Relaxed structures: GeI2

Biaxial strain was applied to GeI2 in the (0001) plane. Positive strain is tensile. The atoms and the rest of the lattice relaxed, so that the only stress is the imposed one.

GeI2 (P-3m1), relaxed in rVV10 (our DFT code):
{"group": "P-3m1", "cell": {"a": 4.298, "c": 6.839}, "sites": [["Ge", "1a", 0, 0, 0], ["I", "2d", "1/3", "2/3", 0.2612]]}

GeI2 (P-3m1), -0.75% biaxial strain in the (0001) plane, relaxed in r2SCAN+rVV10 (our DFT code):
{"group": "P-3m1", "cell": {"a": 4.192, "c": 6.93}, "sites": [["Ge", "1a", 0, 0, 0], ["I", "2d", "1/3", "2/3", 0.2541]]}

GeI2 (P-3m1), -0.75% biaxial strain in the (0001) plane, relaxed in rVV10 (our DFT code):
{"group": "P-3m1", "cell": {"a": 4.265, "c": 6.882}, "sites": [["Ge", "1a", 0, 0, 0], ["I", "2d", "1/3", "2/3", 0.2617]]}

GeI2 (P-3m1), -0.75% biaxial strain in the (0001) plane, relaxed in LDA (GPAW):
{"group": "P-3m1", "cell": {"a": 4.117, "c": 6.688}, "sites": [["Ge", "1a", 0, 0, 0], ["I", "2d", "1/3", "2/3", 0.2604]]}

GeI2 (P-3m1), +0.75% biaxial strain in the (0001) plane, relaxed in r2SCAN+rVV10 (our DFT code):
{"group": "P-3m1", "cell": {"a": 4.256, "c": 6.854}, "sites": [["Ge", "1a", 0, 0, 0], ["I", "2d", "1/3", "2/3", 0.2529]]}

GeI2 (P-3m1), +0.75% biaxial strain in the (0001) plane, relaxed in rVV10 (our DFT code):
{"group": "P-3m1", "cell": {"a": 4.33, "c": 6.795}, "sites": [["Ge", "1a", 0, 0, 0], ["I", "2d", "1/3", "2/3", 0.2607]]}

GeI2 (P-3m1), +0.75% biaxial strain in the (0001) plane, relaxed in LDA (GPAW):
{"group": "P-3m1", "cell": {"a": 4.179, "c": 6.605}, "sites": [["Ge", "1a", 0, 0, 0], ["I", "2d", "1/3", "2/3", 0.2593]]}

GeI2 (P-3m1), +1.5% biaxial strain in the (0001) plane, relaxed in r2SCAN+rVV10 (our DFT code):
{"group": "P-3m1", "cell": {"a": 4.287, "c": 6.816}, "sites": [["Ge", "1a", 0, 0, 0], ["I", "2d", "1/3", "2/3", 0.2523]]}

GeI2 (P-3m1), +1.5% biaxial strain in the (0001) plane, relaxed in rVV10 (our DFT code):
{"group": "P-3m1", "cell": {"a": 4.362, "c": 6.749}, "sites": [["Ge", "1a", 0, 0, 0], ["I", "2d", "1/3", "2/3", 0.2604]]}

GeI2 (P-3m1), +1.5% biaxial strain in the (0001) plane, relaxed in LDA (GPAW):
{"group": "P-3m1", "cell": {"a": 4.21, "c": 6.564}, "sites": [["Ge", "1a", 0, 0, 0], ["I", "2d", "1/3", "2/3", 0.2586]]}

GeI2 (P-3m1), +1.5% biaxial strain in the (0001) plane, other dimensions held, relaxed in r2SCAN+rVV10 (our DFT code):
{"group": "P-3m1", "cell": {"a": 4.287, "c": 6.892}, "sites": [["Ge", "1a", 0, 0, 0], ["I", "2d", "1/3", "2/3", 0.2502]]}

GeI2 (P-3m1), +1.5% biaxial strain in the (0001) plane, other dimensions held, relaxed in rVV10 (our DFT code):
{"group": "P-3m1", "cell": {"a": 4.362, "c": 6.839}, "sites": [["Ge", "1a", 0, 0, 0], ["I", "2d", "1/3", "2/3", 0.258]]}

GeI2 (P-3m1), +1.5% biaxial strain in the (0001) plane, other dimensions held, relaxed in LDA (GPAW):
{"group": "P-3m1", "cell": {"a": 4.21, "c": 6.647}, "sites": [["Ge", "1a", 0, 0, 0], ["I", "2d", "1/3", "2/3", 0.2562]]}
